Relaxed point defects in AsSb3S4Br3Cl (P1)

Each is one defect in a periodic cell, named by the atoms that it adds and removes. Nearby atoms may have rearranged, and its site needn't be the most stable one. Unless it was free, the lattice is the bulk crystal's, which may come from another functional.

One Br vacancy (As4Br11Cl4S16Sb12, charge -1), relaxed in r2SCAN+rVV10:
47
Lattice="-8.1009 -7.921 -0.0059 -8.4396 7.9275 -0.0062 0.1959 -7.8732 -9.6376" pbc="T T T"
S -9.231 -11.842 -9.191
S -1.095 -7.954 -9.198
S -9.377 -7.866 -9.202
S -9.426 -3.951 -9.226
As -7.115 -11.396 -8.399
As -15.526 -7.577 -8.41
As -7.239 -7.47 -8.434
As -7.292 -3.528 -8.443
Br -4.124 -6.127 -8.064
Br -4.01 -10.202 -8.016
Br -12.277 -9.955 -8.034
Cl -8.188 -2.204 -6.752
Cl -8.014 -10.115 -6.708
Cl -8.17 -6.105 -6.711
Cl -8.341 1.72 -6.739
Sb -11.248 -7.575 -6.351
Sb -11.306 -4.495 -6.346
Sb -3.038 -3.986 -6.25
Sb -11.379 -0.181 -6.232
S -5.273 -8.125 -5.367
S -5.362 -4.114 -5.376
S -13.573 -4.262 -5.347
S -5.394 -0.051 -5.342
S -2.56 -6.073 -4.525
S -2.598 -2.192 -4.478
S -10.872 -2.036 -4.484
S -10.746 -6.055 -4.326
Sb -13.142 -2.157 -3.669
Sb -4.877 -2.146 -3.668
Sb -4.859 -6.118 -3.623
Sb -5.036 1.809 -3.531
Br -7.883 -8.05 -3.152
Br -8.102 3.809 -3.17
Br -7.922 -4.074 -3.096
Br -8.039 -0.124 -3.149
Br -3.877 -4.191 -1.676
Br -12.044 -4.067 -1.701
Br -3.864 -0.187 -1.701
Br -12.224 -0.061 -1.695
Sb -0.926 -1.936 -1.352
Sb -9.264 2.044 -1.375
Sb -9.024 -5.876 -1.306
Sb -9.199 -1.903 -1.32
S -6.888 -1.96 -0.37
S -6.967 1.92 -0.415
S -7.056 5.891 -0.423
S -6.741 -6.067 -0.335

One Cl vacancy (As4Br12Cl3S16Sb12, charge +1), loosely relaxed in r2SCAN+rVV10:
47
Lattice="-8.1009 -7.921 -0.0059 -8.4396 7.9275 -0.0062 0.1959 -7.8732 -9.6376" pbc="T T T"
S -9.289 -11.868 -9.198
S -9.31 -7.919 -9.16
S -1.054 -7.891 -9.179
S -9.326 -3.987 -9.157
As -7.074 -7.84 -8.751
As -15.452 -7.446 -8.451
As -7.183 -11.527 -8.392
As -7.21 -3.46 -8.418
Br -12.357 -6.106 -8.054
Br -12.256 -10.055 -8.024
Br -3.989 -10.022 -8.045
Br -4.015 -6.096 -8.016
Cl -8.26 1.856 -6.768
Cl -8.015 -10.173 -6.732
Cl -8.111 -2.188 -6.743
Sb -11.25 -8.015 -6.221
Sb -2.926 -7.995 -6.223
Sb -3.013 -4.054 -6.201
Sb -11.329 -4.036 -6.23
S -5.249 -8.061 -5.327
S -5.343 -4.159 -5.315
S -13.641 -4.11 -5.344
S -5.456 -0.173 -5.326
S -10.838 -6.033 -4.475
S -2.529 -6.049 -4.452
S -10.929 -2.119 -4.466
S -2.645 -2.089 -4.453
Sb -4.841 -6.102 -3.561
Sb -4.962 -2.158 -3.583
Sb -13.255 -2.132 -3.605
Sb -5.058 1.824 -3.594
Br -7.917 -8.055 -3.151
Br -8.142 -0.182 -3.184
Br -7.994 -3.981 -3.067
Br -8.11 3.828 -3.105
Br -12.142 -4.098 -1.721
Br -3.823 -4.074 -1.707
Br -12.136 -0.153 -1.716
Br -3.912 -0.132 -1.738
Sb -9.328 -1.933 -1.398
Sb -9.133 -5.906 -1.308
Sb -0.896 -1.932 -1.305
Sb -9.217 2.014 -1.31
S -6.875 1.744 -0.509
S -6.8 -5.965 -0.437
S -6.941 -1.973 -0.419
S -7.018 5.95 -0.398

One Cl vacancy (As4Br12Cl3S16Sb12, charge -1), loosely relaxed in r2SCAN+rVV10:
47
Lattice="-8.1009 -7.921 -0.0059 -8.4396 7.9275 -0.0062 0.1959 -7.8732 -9.6376" pbc="T T T"
S -9.416 -4.159 -9.263
S -9.307 -11.965 -9.176
S -1.086 -7.999 -9.217
S -9.278 -7.719 -9.146
As -15.416 -7.87 -8.655
As -7.232 -7.081 -8.354
As -7.346 -4.449 -8.388
As -7.226 -11.672 -8.283
Br -12.149 -9.97 -8.055
Br -3.84 -10.036 -8.05
Br -4.052 -6.062 -8.077
Br -12.376 -6.114 -8.002
Cl -8.145 -10.186 -6.672
Cl -8.445 -2.559 -6.618
Cl -8.617 1.844 -6.626
Sb -11.216 -7.919 -6.267
Sb -11.125 -3.841 -6.251
Sb -2.798 -7.85 -6.244
Sb -2.951 -3.974 -6.212
S -5.191 -8.018 -5.398
S -5.321 -4.095 -5.359
S -13.536 -4 -5.389
S -5.424 -0.144 -5.36
S -10.803 -5.996 -4.468
S -2.659 -2.08 -4.457
S -10.887 -1.994 -4.472
S -2.571 -5.99 -4.448
Sb -13.121 -5.982 -3.672
Sb -13.252 -2.053 -3.676
Sb -4.909 -6.062 -3.588
Sb -4.994 -2.079 -3.623
Br -8.01 -7.971 -3.299
Br -8.068 3.896 -3.151
Br -8.021 -4.044 -3.068
Br -7.936 -0.191 -3.062
Br -12.127 -4.037 -1.768
Br -12.116 -0.051 -1.753
Br -3.835 -4.116 -1.724
Br -3.979 -0.099 -1.738
Sb -9.356 1.925 -1.45
Sb -9.098 -6.013 -1.329
Sb -9.237 5.926 -1.35
Sb -9.066 -2.019 -1.18
S -6.909 2.012 -0.579
S -6.802 -6.099 -0.409
S -7.002 6.119 -0.43
S -6.838 -2.188 -0.195

One Cl vacancy (As4Br12Cl3S16Sb12, charge -2, atomic moments summing to 0.5 μB), loosely relaxed in r2SCAN+rVV10:
47
Lattice="-8.1009 -7.921 -0.0059 -8.4396 7.9275 -0.0062 0.1959 -7.8732 -9.6376" pbc="T T T"
S -9.292 -11.935 -9.187
S -1.089 -7.999 -9.227
S -9.257 -7.713 -9.165
S -9.371 -4.189 -9.225
As -15.431 -7.927 -8.669
As -7.11 -7.114 -8.366
As -7.199 -4.574 -8.386
As -7.218 -11.627 -8.328
Br -12.312 -6.093 -8.057
Br -12.161 -10.025 -8.03
Br -3.815 -10.004 -8.009
Br -3.833 -6.114 -7.992
Cl -8.078 -10.114 -6.723
Cl -8.628 -2.227 -6.626
Cl -8.623 1.873 -6.538
Sb -11.228 -7.921 -6.266
Sb -2.92 -3.992 -6.159
Sb -11.112 -3.816 -6.216
Sb -11.07 0.059 -6.162
S -5.121 -8.023 -5.421
S -5.321 -4.133 -5.4
S -13.549 -4.032 -5.449
S -5.445 -0.099 -5.397
S -10.852 -6.02 -4.444
S -2.553 -5.974 -4.381
S -10.913 -2.051 -4.384
S -2.693 -2.05 -4.433
Sb -13.206 -5.97 -3.755
Sb -4.955 -6.091 -3.689
Sb -13.297 -2.064 -3.651
Sb -5.028 -2.097 -3.595
Br -8.03 -7.97 -3.304
Br -8.074 4.012 -3.168
Br -8.016 -4.06 -3.108
Br -7.954 -0.226 -3.109
Br -12.2 -4.007 -1.761
Br -3.96 -4.031 -1.759
Br -4.053 -0.168 -1.765
Br -12.211 -0.14 -1.791
Sb -9.239 5.815 -1.357
Sb -9.084 -6.038 -1.307
Sb -9.07 -1.969 -1.26
Sb -9.634 1.912 -1.335
S -6.684 2.005 -0.463
S -6.998 6.108 -0.461
S -6.79 -6.116 -0.417
S -6.85 -2.171 -0.259

One interstitial Sb atom (As4Br12Cl4S16Sb13, charge +1), loosely relaxed in r2SCAN+rVV10:
49
Lattice="-8.1009 -7.921 -0.0059 -8.4396 7.9275 -0.0062 0.1959 -7.8732 -9.6376" pbc="T T T"
S -9.239 -12.053 -9.206
S -8.961 -8.033 -9.164
S -1.169 -7.955 -9.224
S -9.481 -3.842 -9.172
As -6.651 -7.72 -9.033
As -7.001 -12.025 -8.687
As -7.341 -3.492 -8.396
As -7.493 0.2 -8.399
Br -12.176 -10.01 -8.067
Br -12.283 -6.088 -8.069
Br -4.063 -10.019 -7.956
Br -4.071 -6.088 -8.019
Cl -8.352 -1.918 -6.716
Cl -8.36 1.674 -6.731
Cl -7.944 -10.417 -6.641
Sb -7.677 -7.821 -6.527
Cl -8.328 -5.356 -6.528
Sb -2.921 -8.019 -6.267
Sb -11.265 -8.006 -6.25
Sb -11.3 -4.046 -6.166
Sb -2.969 -4.041 -6.169
S -5.499 -0.16 -5.364
S -5.264 -8.036 -5.268
S -13.637 -4.13 -5.292
S -5.313 -4.111 -5.341
S -10.903 -6.061 -4.455
S -2.67 -2.065 -4.465
S -2.57 -6.065 -4.436
S -10.966 -2.03 -4.434
Sb -5.01 -2.126 -3.621
Sb -5.14 1.8 -3.627
Sb -4.865 -6.03 -3.495
Sb -13.241 -2.195 -3.461
Br -8.091 -4.151 -3.232
Br -7.891 -8.014 -3.131
Br -8.223 3.801 -3.136
Br -8.008 -0.104 -2.986
Br -3.792 -4.104 -1.719
Br -12.105 -4.031 -1.718
Br -3.968 -0.163 -1.735
Br -12.2 -0.107 -1.705
Sb -9.209 -6.02 -1.429
Sb -9.103 -2.16 -1.314
Sb -0.998 -2.006 -1.324
Sb -9.218 2.043 -1.249
S -6.78 -2.524 -0.56
S -6.865 -6.109 -0.466
S -7.109 5.961 -0.435
S -6.93 2.297 -0.283

One interstitial Sb atom (As4Br12Cl4S16Sb13, charge +3), loosely relaxed in r2SCAN+rVV10:
49
Lattice="-8.1009 -7.921 -0.0059 -8.4396 7.9275 -0.0062 0.1959 -7.8732 -9.6376" pbc="T T T"
S -9.354 -7.937 -9.265
S -9.459 -4.084 -9.259
S -9.2 -11.892 -9.199
S -1.002 -7.947 -9.188
As -7.257 -4.067 -8.846
As -7.08 -11.44 -8.453
As -7.273 -7.646 -8.414
As -15.492 -7.4 -8.419
Br -11.783 -10.005 -8.239
Br -3.915 -10.029 -8.012
Br -12.275 -6.096 -7.953
Br -4.045 -6.064 -7.981
Sb -6.152 -2.014 -6.958
Cl -8.003 -10.009 -6.794
Cl -8.119 -6.233 -6.75
Cl -8.188 1.775 -6.717
Sb -2.95 -7.994 -6.244
Sb -11.043 -7.876 -6.158
Sb -11.245 -3.967 -6.18
Cl -8.537 -2.081 -6.233
Sb -2.893 -4.044 -6.092
S -5.304 -8.083 -5.353
S -5.314 -3.934 -5.407
S -13.616 -4.11 -5.347
S -5.328 -0.203 -5.326
S -10.816 -6.018 -4.395
S -2.651 -6.024 -4.417
S -11.037 -2.054 -4.381
S -2.54 -2.069 -4.383
Sb -13.413 -2.125 -3.713
Sb -4.95 -6.256 -3.487
Sb -13.118 -5.914 -3.459
Sb -4.813 -2.112 -3.372
Br -8.237 3.766 -3.236
Br -7.836 -8.07 -3.102
Br -7.96 -4.075 -3.138
Br -8.059 -0.09 -3.14
Br -12.158 -4.174 -1.694
Br -3.859 -4.104 -1.669
Br -3.914 -0.104 -1.659
Br -12.369 -0.009 -1.709
Sb -9.397 1.904 -1.471
Sb -9.146 -2.022 -1.407
Sb -9.284 5.906 -1.367
Sb -9.058 -5.922 -1.31
S -7.014 1.909 -0.501
S -6.974 5.597 -0.526
S -6.741 -5.942 -0.369
S -6.854 -2 -0.435

One interstitial Sb atom (As4Br12Cl4S16Sb13, charge +5), loosely relaxed in r2SCAN+rVV10:
49
Lattice="-8.1009 -7.921 -0.0059 -8.4396 7.9275 -0.0062 0.1959 -7.8732 -9.6376" pbc="T T T"
S -9.354 -11.978 -9.306
S -1.122 -7.919 -9.26
S -9.503 -8.201 -9.138
S -9.34 -3.917 -9.094
As -7.369 -8.435 -8.501
As -15.529 -7.528 -8.541
As -7.264 -11.891 -8.416
Br -3.733 -5.835 -8.421
As -7.331 -3.258 -8.381
Br -4.023 -10.126 -8.067
Br -12.304 -9.982 -7.962
Br -12.327 -6.089 -8.017
Sb -6.054 -5.702 -7.179
Cl -8.377 1.938 -6.841
Cl -8.163 -10.391 -6.667
Cl -8.067 -2.073 -6.667
Sb -2.967 -7.961 -6.278
Cl -8.296 -5.936 -6.324
Sb -11.366 -4.013 -6.287
Sb -11.249 -7.942 -6.224
Sb -2.838 -3.902 -6.153
S -5.444 -7.713 -5.801
S -5.3 -4.098 -5.429
S -13.71 -4.147 -5.345
S -5.486 -0.15 -5.272
S -11.128 -1.906 -4.556
S -2.481 -6.029 -4.501
S -10.91 -6.011 -4.411
S -2.636 -2.089 -4.378
Sb -5.163 1.849 -3.673
Sb -13.404 -2.261 -3.567
Sb -4.932 -1.965 -3.461
Sb -4.732 -6.061 -3.436
Br -7.926 -8.062 -3.173
Br -8.021 -4.007 -3.171
Br -8.097 -0.043 -2.97
Br -8.073 3.724 -2.889
Br -12.347 -3.806 -1.76
Br -12.237 -0.054 -1.751
Br -3.821 -4.21 -1.691
Br -4.014 -0.294 -1.66
Sb -9.126 -6.003 -1.525
Sb -9.345 -2.12 -1.442
Sb -0.934 -1.981 -1.371
Sb -9.188 1.848 -1.089
S -6.838 -5.965 -0.487
S -7.003 -2.152 -0.421
S -7.047 6.079 -0.388
S -6.871 1.443 -0.058

One interstitial Sb atom (As4Br12Cl4S16Sb13, charge -1), loosely relaxed in r2SCAN+rVV10:
49
Lattice="-8.1009 -7.921 -0.0059 -8.4396 7.9275 -0.0062 0.1959 -7.8732 -9.6376" pbc="T T T"
S -9.209 -12.01 -9.224
S -9.231 -8.13 -9.237
S -1.145 -7.962 -9.192
S -9.489 -3.87 -9.149
As -6.959 -11.911 -8.753
As -7.08 -7.751 -8.57
As -7.327 -3.606 -8.439
As -7.485 0.171 -8.351
Br -12.238 -10.283 -8.163
Br -12.372 -5.916 -8.195
Br -4.007 -9.996 -8.016
Br -3.971 -6.127 -8.001
Cl -7.961 -10.115 -6.665
Cl -8.289 -1.832 -6.733
Cl -8.303 1.715 -6.746
Cl -8.507 -5.043 -6.425
Sb -11.423 -4.072 -6.372
Sb -2.992 -4.043 -6.366
Sb -10.922 -7.967 -6.269
Sb -11.145 -0.141 -6.101
Sb -8.02 -7.485 -6.032
S -5.272 -4.155 -5.389
S -5.055 -8.116 -5.303
S -13.704 -4.106 -5.346
S -5.614 -0.166 -5.339
S -2.613 -1.956 -4.566
S -10.92 -6.124 -4.534
S -2.451 -6.07 -4.442
S -10.839 -2.162 -4.448
Sb -4.995 -2.018 -3.743
Sb -5.188 1.726 -3.727
Sb -4.772 -6.075 -3.603
Sb -13.146 -2.189 -3.556
Br -7.98 -4.32 -3.222
Br -8.077 -0.032 -2.954
Br -8.2 3.78 -3.05
Br -7.751 -8.127 -2.949
Br -12.034 -4.144 -1.772
Br -3.717 -4.094 -1.803
Br -12.161 -0.148 -1.677
Br -4.055 -0.143 -1.722
Sb -9.172 -6.008 -1.398
Sb -9.145 -2.127 -1.362
Sb -1.004 -2.036 -1.284
Sb -9.32 1.953 -1.234
S -6.798 -2.428 -0.64
S -6.843 -6.062 -0.427
S -7.107 5.872 -0.42
S -7.042 2.101 -0.163

One interstitial Sb atom (As4Br12Cl4S16Sb13, charge -3), loosely relaxed in r2SCAN+rVV10:
49
Lattice="-8.1009 -7.921 -0.0059 -8.4396 7.9275 -0.0062 0.1959 -7.8732 -9.6376" pbc="T T T"
S -9.234 -12.395 -9.342
S -1.102 -8.063 -9.278
S -9.408 -7.384 -9.319
S -9.417 -3.902 -9.316
As -7.2 -3.812 -8.79
As -7.238 -11.606 -8.541
As -7.403 0.134 -8.542
Br -12.45 -10.051 -8.185
As -7.484 -7.829 -8.225
Br -3.998 -6.098 -8.076
Br -12.346 -5.982 -8.048
Br -3.786 -10.03 -7.88
Sb -8.973 -9.904 -7.411
Cl -8.278 1.688 -6.795
Cl -8.106 -6.252 -6.558
Cl -8.467 -2.041 -6.617
Sb -11.332 -7.926 -6.265
Sb -3.139 -4.018 -6.303
Sb -10.953 -3.929 -6.172
Sb -11.027 -0.02 -6.151
Cl -6.851 -10.03 -5.799
S -4.973 -7.812 -5.4
S -13.316 -4.268 -5.389
S -5.441 -4.097 -5.362
S -5.542 -0.109 -5.36
S -10.764 -6.204 -4.454
S -2.473 -5.831 -4.473
S -10.943 -2.022 -4.454
S -2.784 -2.045 -4.545
Sb -13.493 -2.079 -3.925
Sb -13.105 -6.049 -3.563
Sb -4.82 -6.039 -3.574
Sb -5.116 -2.087 -3.644
Br -8.12 3.974 -3.45
Br -7.8 -8.14 -3.339
Br -7.957 -4.249 -3.205
Br -8.042 0.062 -3.113
Br -12.02 -4.099 -1.887
Br -12.159 -0.042 -1.856
Br -3.926 -3.941 -1.677
Br -4.047 -0.208 -1.66
Sb -8.993 -6.143 -1.561
Sb -9.138 2.078 -1.61
Sb -0.935 -2.034 -1.422
Sb -9.709 -1.979 -0.592
S -6.902 2.33 -0.584
S -7.038 5.867 -0.583
S -6.738 -6.348 -0.535
S -7.175 -2.033 -0.462

One interstitial Sb atom (As4Br12Cl4S16Sb13, charge +2, atomic moments summing to 0.7 μB), loosely relaxed in r2SCAN+rVV10:
49
Lattice="-8.1009 -7.921 -0.0059 -8.4396 7.9275 -0.0062 0.1959 -7.8732 -9.6376" pbc="T T T"
S -9.26 -12.019 -9.216
S -9.077 -8.032 -9.211
S -1.139 -7.963 -9.231
S -9.438 -3.906 -9.198
As -6.819 -7.814 -8.998
As -7.038 -11.973 -8.674
As -7.316 -3.481 -8.409
As -7.46 0.257 -8.435
Br -12.295 -6.095 -8.054
Br -12.196 -9.985 -8.036
Br -4.031 -10.004 -8
Br -4.067 -6.091 -8.033
Cl -8.229 -2.013 -6.775
Cl -8.332 1.684 -6.758
Cl -8.01 -10.417 -6.574
Cl -8.264 -5.437 -6.471
Sb -11.243 -7.985 -6.268
Sb -2.928 -7.981 -6.345
Sb -7.586 -7.874 -6.323
Sb -11.293 -4.035 -6.155
Sb -2.972 -4.015 -6.146
S -5.466 -0.143 -5.362
S -5.243 -8.032 -5.263
S -13.633 -4.122 -5.3
S -5.313 -4.094 -5.314
S -2.558 -6.063 -4.454
S -10.961 -2.027 -4.457
S -10.902 -6.041 -4.442
S -2.667 -2.049 -4.443
Sb -5.01 -2.094 -3.617
Sb -5.142 1.808 -3.618
Sb -4.823 -5.977 -3.456
Sb -13.215 -2.23 -3.449
Br -7.871 -7.999 -3.163
Br -8.093 -4.115 -3.186
Br -8.045 -0.152 -3.066
Br -8.197 3.813 -3.137
Br -3.813 -4.093 -1.683
Br -12.138 -4.037 -1.679
Br -12.192 -0.109 -1.701
Br -4 -0.14 -1.698
Sb -9.242 -6.005 -1.404
Sb -9.183 -2.122 -1.384
Sb -0.982 -2.051 -1.328
Sb -9.227 1.98 -1.315
S -6.871 -6.04 -0.472
S -6.83 -2.402 -0.55
S -6.915 2.092 -0.378
S -7.09 5.948 -0.437

One interstitial Sb atom (As4Br12Cl4S16Sb13, charge +4, atomic moments summing to 0.7 μB), loosely relaxed in r2SCAN+rVV10:
49
Lattice="-8.1009 -7.921 -0.0059 -8.4396 7.9275 -0.0062 0.1959 -7.8732 -9.6376" pbc="T T T"
S -9.372 -7.978 -9.262
S -9.351 -11.887 -9.244
S -1.102 -7.92 -9.173
S -9.384 -4.061 -9.2
As -7.158 -7.993 -8.897
As -7.282 -11.587 -8.351
As -15.516 -7.464 -8.434
As -7.377 -3.433 -8.378
Br -3.746 -6.031 -8.346
Br -3.982 -10.097 -8.035
Br -12.196 -9.985 -7.974
Br -12.296 -6.083 -7.997
Sb -6.098 -6.005 -6.939
Cl -8.32 1.929 -6.794
Cl -8.082 -10.189 -6.745
Cl -8.233 -2.181 -6.713
Sb -11.32 -4.011 -6.299
Sb -11.185 -7.954 -6.221
Sb -2.937 -3.949 -6.162
Cl -8.381 -6.009 -6.086
Sb -11.333 -0.075 -6.113
S -5.339 -7.907 -5.488
S -5.341 -4.176 -5.4
S -13.678 -4.124 -5.382
S -5.464 -0.15 -5.371
S -10.941 -6.011 -4.399
S -2.546 -6.047 -4.395
S -2.699 -2.117 -4.403
S -11.079 -2.011 -4.442
Sb -5.218 1.833 -3.749
Sb -13.388 -2.314 -3.513
Sb -5.009 -1.913 -3.492
Sb -4.784 -6.076 -3.283
Br -8.157 -0.215 -3.257
Br -7.956 -8.077 -3.114
Br -8.022 -4.021 -3.096
Br -8.103 3.861 -3.125
Br -3.905 -4.128 -1.652
Br -12.334 -3.922 -1.737
Br -4.03 -0.275 -1.697
Br -12.295 -0.091 -1.659
Sb -9.332 -2.076 -1.464
Sb -9.104 -5.992 -1.371
Sb -9.211 1.92 -1.422
Sb -0.916 -1.963 -1.295
S -6.887 1.675 -0.573
S -6.968 -2.068 -0.504
S -6.818 -5.994 -0.425
S -7.057 5.941 -0.34

One interstitial Sb atom (As4Br12Cl4S16Sb13, charge -2, atomic moments summing to 0.5 μB), loosely relaxed in r2SCAN+rVV10:
49
Lattice="-8.1009 -7.921 -0.0059 -8.4396 7.9275 -0.0062 0.1959 -7.8732 -9.6376" pbc="T T T"
S -9.248 -12.242 -9.424
S -1.125 -8.02 -9.279
S -9.394 -7.558 -9.338
S -9.446 -3.907 -9.274
As -7.236 -3.8 -8.73
As -7.207 -11.592 -8.616
As -7.439 0.195 -8.51
As -7.4 -7.802 -8.294
Br -12.372 -10.056 -8.103
Br -3.996 -6.107 -8.067
Br -12.324 -5.966 -8.052
Br -3.855 -10.042 -7.916
Sb -8.801 -9.873 -7.352
Cl -8.339 1.767 -6.822
Cl -8.121 -6.298 -6.623
Cl -8.456 -2.014 -6.645
Sb -11.31 -7.924 -6.268
Sb -3.078 -4.02 -6.303
Sb -11.009 -3.954 -6.203
Sb -11.099 -0.024 -6.207
Cl -7.212 -10.124 -5.608
S -5.037 -7.968 -5.406
S -13.362 -4.157 -5.385
S -5.399 -4.13 -5.385
S -5.532 -0.08 -5.366
S -10.799 -6.145 -4.459
S -2.512 -5.918 -4.471
S -10.851 -2.026 -4.451
S -2.775 -2.046 -4.538
Sb -4.873 -6.066 -3.663
Sb -13.241 -2.091 -3.699
Sb -13.159 -6.054 -3.632
Sb -5.096 -2.103 -3.609
Br -7.829 -8.11 -3.264
Br -7.953 -4.24 -3.256
Br -8.149 3.912 -3.309
Br -8.027 0.073 -3.11
Br -12.067 -4.031 -1.82
Br -12.192 -0.117 -1.788
Br -3.942 -3.977 -1.732
Br -4.054 -0.185 -1.706
Sb -9.016 -6.131 -1.55
Sb -9.185 2.097 -1.515
Sb -0.927 -2.019 -1.403
Sb -9.457 -1.977 -1.047
S -6.762 -6.302 -0.525
S -7.02 -2.032 -0.52
S -6.934 2.314 -0.52
S -7.048 5.873 -0.528

One interstitial As atom (As5Br12Cl4S16Sb12, charge +1), loosely relaxed in r2SCAN+rVV10:
49
Lattice="-8.1009 -7.921 -0.0059 -8.4396 7.9275 -0.0062 0.1959 -7.8732 -9.6376" pbc="T T T"
S -9.181 -11.836 -9.287
S -9.306 -7.957 -9.276
S -9.403 -4.067 -9.258
S -1.357 -7.91 -9.13
As -14.418 -7.897 -8.888
As -7.092 -7.807 -8.765
As -7.083 -11.451 -8.477
As -7.338 -4.13 -8.297
Br -12.101 -10.043 -8.008
Br -4.034 -10.039 -8.022
Br -4.129 -5.958 -8.015
Br -12.149 -5.928 -7.997
As -8.343 0.037 -7.372
Cl -7.901 -10.123 -6.813
Cl -8.054 -5.866 -6.841
Cl -8.29 2.264 -6.765
Cl -8.091 -2.59 -6.666
Sb -11.106 -7.962 -6.176
Sb -3.083 -7.968 -6.169
Sb -11.238 -3.976 -6.21
Sb -2.974 -4.035 -6.221
S -5.368 -0.086 -5.404
S -5.392 -8.02 -5.306
S -13.574 -4.054 -5.331
S -5.3 -4.082 -5.332
S -10.815 -5.974 -4.441
S -2.603 -6.041 -4.433
S -10.954 -1.962 -4.439
S -2.639 -2.042 -4.443
Sb -4.935 -6.041 -3.563
Sb -13.282 -2.095 -3.583
Sb -4.979 -2.09 -3.621
Sb -5.055 1.865 -3.604
Br -8.095 -0.081 -3.295
Br -8.012 -8.03 -3.19
Br -7.948 -4.042 -3.092
Br -8.161 3.96 -3.082
Br -3.961 -0.077 -1.757
Br -12.137 -4.032 -1.734
Br -3.895 -4.002 -1.73
Br -12.157 -0.071 -1.712
Sb -9.24 -2.049 -1.469
Sb -9.301 1.887 -1.447
Sb -9.049 -6.086 -1.287
Sb -9.367 5.922 -1.267
S -6.953 1.823 -0.557
S -6.706 -6.146 -0.493
S -6.88 -1.888 -0.516
S -7.058 5.986 -0.373

One interstitial As atom (As5Br12Cl4S16Sb12, charge +3), loosely relaxed in r2SCAN+rVV10:
49
Lattice="-8.1009 -7.921 -0.0059 -8.4396 7.9275 -0.0062 0.1959 -7.8732 -9.6376" pbc="T T T"
S -9.219 -11.884 -9.198
S -0.999 -7.991 -9.185
S -9.353 -7.897 -9.248
S -9.392 -3.971 -9.242
As -7.178 -3.922 -8.861
As -7.093 -11.443 -8.459
As -7.275 -7.566 -8.399
As -15.476 -7.444 -8.417
Br -11.896 -9.997 -8.269
Br -3.938 -10.018 -8.017
Br -4.038 -6.067 -8.028
Br -12.267 -6.031 -8.015
Cl -8.016 -10.014 -6.794
Cl -8.109 -6.185 -6.754
As -6.141 -2.072 -6.775
Cl -8.234 1.762 -6.746
Sb -2.932 -7.951 -6.254
Sb -11.107 -7.929 -6.251
Sb -11.24 -3.979 -6.243
Sb -2.942 -3.983 -6.196
Cl -8.259 -2.067 -5.981
S -5.375 -3.882 -5.497
S -5.398 -0.261 -5.451
S -5.299 -8.064 -5.387
S -13.61 -4.09 -5.397
S -10.868 -6.055 -4.471
S -2.699 -5.966 -4.47
S -11.021 -2.04 -4.42
S -2.569 -2.05 -4.443
Sb -13.399 -2.111 -3.763
Sb -4.977 -6.281 -3.499
Sb -13.152 -5.889 -3.521
Sb -4.818 -2.097 -3.367
Br -8.213 3.752 -3.268
Br -7.847 -8.017 -3.154
Br -8.008 -4.094 -3.111
Br -8.089 -0.023 -3.086
Br -12.183 -4.191 -1.76
Br -3.863 -4.044 -1.701
Br -3.941 -0.115 -1.699
Br -12.357 0.023 -1.74
Sb -9.369 1.951 -1.465
Sb -9.167 -1.996 -1.359
Sb -9.283 5.939 -1.376
Sb -9.066 -5.918 -1.316
S -6.95 5.68 -0.592
S -7.006 1.975 -0.479
S -6.764 -5.96 -0.371
S -6.867 -2.007 -0.436

One interstitial As atom (As5Br12Cl4S16Sb12, charge +5), loosely relaxed in r2SCAN+rVV10:
49
Lattice="-8.1009 -7.921 -0.0059 -8.4396 7.9275 -0.0062 0.1959 -7.8732 -9.6376" pbc="T T T"
S -1.345 -8.059 -9.589
As -15.724 -8.05 -9.442
S -9.515 -3.879 -9.305
S -9.136 -11.949 -9.173
S -9.354 -7.813 -9.088
As -7.369 -3.833 -8.746
As -6.981 -11.396 -8.457
As -7.207 -7.396 -8.372
Br -4.001 -10.116 -7.966
Br -12.345 -9.91 -7.964
Br -4.111 -5.968 -8.004
Br -12.42 -6.145 -7.915
As -6.608 -0.067 -7.017
Cl -7.872 -10.191 -6.783
Cl -8.027 -5.938 -6.772
Cl -7.996 -1.75 -6.49
Cl -7.994 1.573 -6.506
Sb -2.88 -8.007 -6.258
Sb -3.096 -4.095 -6.228
Sb -11.254 -3.995 -6.209
Sb -11.145 -7.966 -6.136
S -5.246 -8.086 -5.442
S -5.401 -4.072 -5.254
S -13.552 -4.12 -5.237
S -5.355 -0.124 -5.101
S -2.601 -6.053 -4.493
S -10.888 -2.007 -4.488
S -10.735 -6.042 -4.383
S -2.714 -2.088 -4.343
Sb -4.944 -6.183 -3.662
Sb -13.243 -2.016 -3.677
Br -7.971 -8.248 -3.542
Sb -12.978 -5.9 -3.362
Sb -4.986 -2.333 -3.362
Br -8.224 3.764 -3.282
Br -7.999 -3.94 -3.142
Br -8.107 0.008 -2.987
Sb -1.053 -2.129 -1.998
Br -12.193 -0.067 -1.736
Br -3.999 -4.123 -1.619
Br -12.079 -4.038 -1.649
Sb -9.131 -5.711 -1.452
Br -3.935 -0.074 -1.537
Sb -9.494 1.941 -1.324
Sb -9.182 -1.847 -1.237
S -6.752 -6.317 -0.784
S -7.094 5.861 -0.794
S -6.861 -1.879 -0.369
S -7.07 2.124 -0.44
